Tetragonal NaBaTi2O6 from first principles

This crystal was modelled from NaBaNb2O6 (P4/mmm; itself a constructed crystal) by replacing Nb by Ti.

The geometry is from r2SCAN (500 eV cutoff) under symmetry constraints. Values from the hybrid HSE06, PBEsol and the machine-learned potential SevenNet-0 follow a separate relaxation.

Computing times, on virtual CPUs of a shared AMD EPYC server
Method | k-points | One run
r2SCAN | 5×5×8 | 26 s on 1 CPU
PBEsol | 5×5×8 | 15 s on 1 CPU
r2SCAN+SOC | 5×5×8 | 52 s on 1 CPU
HSE06 | 5×5×8 | 72 s on 2 CPUs
SevenNet-0 | n/a | under 1 s on 1 CPU
One run is the wall time to compute the 10-atom cell from scratch, at fixed geometry with those k-points, plus any analysis of its bands, orbitals and charges, which differs between methods.

A machine-learned potential finds that this structure, once disturbed, distorts and gains at least 25 meV per atom. HSE06 tends to make a metal's bands too wide and its moments too large, so a GGA is often nearer to measurement. The density of states is a broadened average over interpolated bands, and can be 20% or more from the value at the Fermi level itself.

Property | r2SCAN | HSE06 | PBEsol | SevenNet-0
Formation energy (eV/atom) | −2.900 | −2.679 | −2.749 | −2.693
Volume per atom (Å³) | 12.17 | 12.04 | 12.03 | 12.50
Bulk modulus (GPa) | n/a | n/a | 169 | 156
Density of states at E_F (states/eV per atom) | 0.49 | 0.37 | 0.51 | n/a
Shear modulus (GPa) | n/a | n/a | 99 | 74
Debye temperature from elasticity (K) | n/a | n/a | 652 | 569
Highest phonon at Γ (cm⁻¹) | n/a | 711 | 713 | 690

It has no band gap in r2SCAN, and the states at the Fermi level are mainly O p. It has none in HSE06 either.

At 0 K, PBEsol finds it unstable, with imaginary vibration at the zone centre (down to 82i cm⁻¹).

The crystal is tetragonal, P4/mmm (No. 123), with a = 5.555 Å, c = 3.945 Å. Its sites are O 2f (0, 1/2, 0), 4k (0.250, 0.250, 1/2); Na 1a (0, 0, 0); Ti 2e (0, 1/2, 1/2); Ba 1c (1/2, 1/2, 0).